Relaxed structures: P4/nmm LaSF(001) on F-43m ScAuSn(100)

5 cells of LaSF(001) on 4 of ScAuSn(100), with [2-10] along [01-1]; the film is strained by +1.0% and +1.0% in the plane and −1.0% along its normal. The learned potential PET-MAD placed the film on the substrate, for up to three pairs of terminations. DFT then relaxed up to 6 Å on each side of the interface, with the rest of the substrate held and the rest of the film rigid, and the same atoms of each slab alone.

The interface (28 Au, 30 F, 30 La, 30 S, 28 Sc and 28 Sn atoms), relaxed in r2SCAN+rVV10:
174
Lattice="0 9.1215 0 -9.1215 0 0 0 0 56" pbc="T T F"
Au -0.004 2.28 6.969
Au -4.565 6.841 6.969
Sn -6.661 2.279 7.995
Sn -2.461 2.28 7.998
Sn -7.022 6.841 7.998
Sn -2.1 6.84 7.995
Sc -4.558 0.159 8.224
Sc -4.559 4.4 8.219
Sc -9.119 4.72 8.224
Sc -9.12 8.961 8.219
Au -6.843 0 9.751
Au -6.84 4.559 9.752
Au -2.282 4.561 9.751
Au -2.279 9.12 9.752
Sc -6.84 2.28 11.336
Sc -2.28 2.28 11.336
Sc -6.841 6.841 11.336
Sc -2.279 6.841 11.336
Sn -4.56 0.004 11.368
Sn -4.559 4.556 11.367
Sn 0.001 4.565 11.368
Sn -9.12 9.117 11.367
Au -4.561 2.28 12.953
Au 0 2.28 12.953
Au -4.561 6.841 12.953
Au 0 6.841 12.953
Sc -4.561 0 14.565
Sc 0 0 14.565
Sn -6.841 2.28 14.565
Sn -2.28 2.28 14.565
Sc -4.561 4.561 14.565
Sc 0 4.561 14.565
Sn -6.841 6.841 14.565
Sn -2.28 6.841 14.565
Au -6.841 0 16.178
Au -2.28 0 16.178
Au -6.841 4.561 16.178
Au -2.28 4.561 16.178
Sn -4.561 0 17.79
Sn 0 0 17.79
Sc -6.841 2.28 17.79
Sc -2.28 2.28 17.79
Sn -4.561 4.561 17.79
Sn 0 4.561 17.79
Sc -6.841 6.841 17.79
Sc -2.28 6.841 17.79
Au -4.561 2.28 19.403
Au 0 2.28 19.403
Au -4.561 6.841 19.403
Au 0 6.841 19.403
Sc -4.561 0 21.015
Sc 0 0 21.015
Sn -6.841 2.28 21.015
Sn -2.28 2.28 21.015
Sc -4.561 4.561 21.015
Sc 0 4.561 21.015
Sn -6.841 6.841 21.015
Sn -2.28 6.841 21.015
Au -6.841 0 22.627
Au -2.28 0 22.627
Au -6.841 4.561 22.627
Au -2.28 4.561 22.627
Sn -4.561 0.004 24.246
Sn -0.009 0.009 24.235
Sc -6.84 2.281 24.24
Sc -2.303 2.287 24.237
Sn 0 4.555 24.243
Sc -2.293 6.836 24.225
Sc -6.82 6.85 24.213
Sn -4.56 4.559 24.267
Au -0.027 2.275 25.834
Au -9.115 6.848 25.789
Au -4.556 6.839 25.845
Au -4.567 2.287 25.854
Sn -6.885 2.371 27.416
Sn -6.87 6.767 27.396
Sc -4.276 0.017 27.484
Sn -2.266 2.081 27.471
Sc -8.907 4.537 27.519
Sn -2.224 6.99 27.453
Sc -4.98 4.586 27.618
Sc -0.071 9.097 27.556
Au -2.452 4.537 28.477
Au -6.604 9.12 28.691
S -0.442 3.656 30.1
S -4.521 1.249 30.169
S -5.955 5.098 30.22
S -8.593 8.874 30.218
S -2.684 7.078 30.855
La -7.143 2.476 31.085
La -1.857 0.67 31.234
La -3.503 4.315 31.316
La -9.046 6.167 31.264
La -5.348 7.859 31.349
F -6.414 0.606 32.689
F -9.059 1.662 32.7
F -2.615 2.489 32.707
F -5.344 3.258 32.729
F -8.011 4.327 32.735
F -7.228 7.023 32.71
F -1.618 5.103 32.815
F -4.558 6.025 32.9
F -0.743 8.018 32.873
F -3.64 8.994 32.888
La -4.488 1.576 34.436
La -0.784 3.371 34.409
La -6.312 5.186 34.426
La -2.635 7.046 34.359
La -8.125 8.884 34.403
S -1.732 0.65 35.181
S -7.204 2.474 35.181
S -3.556 4.299 35.181
S -9.029 6.123 35.181
S -5.38 7.947 35.181
S -4.467 1.562 37.283
S -0.819 3.386 37.283
S -6.292 5.211 37.283
S -2.643 7.035 37.283
S -8.116 8.859 37.283
La -1.733 0.649 38.088
La -7.205 2.474 38.088
La -3.557 4.298 38.088
La -9.03 6.122 38.088
La -5.381 7.947 38.088
F -6.293 0.65 39.664
F -9.03 1.561 39.662
F -2.644 2.475 39.664
F -5.381 3.386 39.662
F -8.117 4.299 39.664
F -1.732 5.21 39.662
F -4.469 6.123 39.664
F -7.205 7.034 39.662
F -0.82 7.947 39.664
F -3.557 8.859 39.662
La -4.468 1.563 41.237
La -0.819 3.387 41.237
La -6.292 5.211 41.237
La -2.644 7.036 41.237
La -8.117 8.86 41.237
S -1.732 0.65 42.042
S -7.204 2.474 42.042
S -3.556 4.299 42.042
S -9.029 6.123 42.042
S -5.38 7.947 42.042
S -4.467 1.562 44.144
S -0.819 3.386 44.144
S -6.292 5.211 44.144
S -2.643 7.035 44.144
S -8.116 8.859 44.144
La -1.736 0.647 44.948
La -7.209 2.471 44.948
La -3.561 4.295 44.948
La -9.033 6.12 44.948
La -5.385 7.944 44.948
F -6.29 0.647 46.536
F -9.028 1.557 46.535
F -2.641 2.471 46.536
F -5.379 3.381 46.535
F -8.114 4.295 46.536
F -1.73 5.205 46.535
F -4.466 6.12 46.536
F -7.203 7.03 46.535
F -0.817 7.944 46.536
F -3.555 8.854 46.535
La -4.469 1.556 48.128
La -0.821 3.381 48.128
La -6.293 5.205 48.128
La -2.645 7.029 48.128
La -8.118 8.853 48.128
S -1.732 0.649 49.009
S -7.204 2.474 49.009
S -3.556 4.298 49.009
S -9.029 6.122 49.009
S -5.38 7.947 49.009

The strained slab of P4/nmm LaSF(001) alone (30 F, 30 La and 30 S atoms), relaxed in r2SCAN+rVV10:
90
Lattice="0 9.1215 0 -9.1215 0 0 0 0 32" pbc="T T F"
S -4.487 1.575 6.685
S -0.839 3.399 6.685
S -6.311 5.224 6.685
S -2.663 7.048 6.685
S -8.136 8.872 6.685
La -1.751 0.662 7.564
La -7.224 2.487 7.564
La -3.576 4.311 7.564
La -9.049 6.135 7.564
La -5.4 7.96 7.564
F -6.312 0.662 9.139
F -9.048 1.574 9.139
F -2.663 2.487 9.139
F -5.4 3.398 9.139
F -8.136 4.311 9.139
F -1.751 5.223 9.139
F -4.487 6.135 9.139
F -7.224 7.047 9.139
F -0.839 7.96 9.139
F -3.575 8.871 9.139
La -4.488 1.574 10.708
La -0.839 3.399 10.708
La -6.312 5.223 10.708
La -2.663 7.047 10.708
La -8.136 8.871 10.708
S -1.752 0.663 11.518
S -7.224 2.487 11.518
S -3.576 4.311 11.518
S -9.049 6.136 11.518
S -5.4 7.96 11.518
S -4.487 1.574 13.621
S -0.839 3.399 13.621
S -6.312 5.223 13.621
S -2.663 7.047 13.621
S -8.136 8.872 13.621
La -1.753 0.662 14.425
La -7.226 2.486 14.425
La -3.577 4.31 14.425
La -9.05 6.135 14.425
La -5.401 7.959 14.425
F -6.313 0.663 16.001
F -9.05 1.574 16
F -2.665 2.487 16.001
F -5.401 3.398 16
F -8.137 4.311 16.001
F -1.752 5.222 16
F -4.489 6.136 16.001
F -7.225 7.047 16
F -0.84 7.96 16.001
F -3.577 8.871 16
La -4.488 1.575 17.575
La -0.839 3.4 17.575
La -6.312 5.224 17.575
La -2.664 7.048 17.575
La -8.137 8.872 17.575
S -1.752 0.663 18.38
S -7.224 2.487 18.38
S -3.576 4.311 18.38
S -9.049 6.136 18.38
S -5.4 7.96 18.38
S -4.487 1.574 20.482
S -0.839 3.399 20.482
S -6.312 5.223 20.482
S -2.663 7.047 20.482
S -8.136 8.872 20.482
La -1.756 0.659 21.286
La -7.229 2.483 21.286
La -3.58 4.308 21.286
La -9.053 6.132 21.286
La -5.405 7.956 21.286
F -6.31 0.659 22.873
F -9.048 1.569 22.873
F -2.661 2.483 22.873
F -5.399 3.394 22.873
F -8.134 4.308 22.873
F -1.75 5.218 22.873
F -4.486 6.132 22.873
F -7.223 7.042 22.873
F -0.837 7.956 22.873
F -3.575 8.867 22.873
La -4.489 1.569 24.465
La -0.841 3.393 24.465
La -6.313 5.217 24.465
La -2.665 7.041 24.465
La -8.138 8.866 24.465
S -1.752 0.662 25.346
S -7.224 2.486 25.346
S -3.576 4.311 25.346
S -9.049 6.135 25.346
S -5.4 7.959 25.346
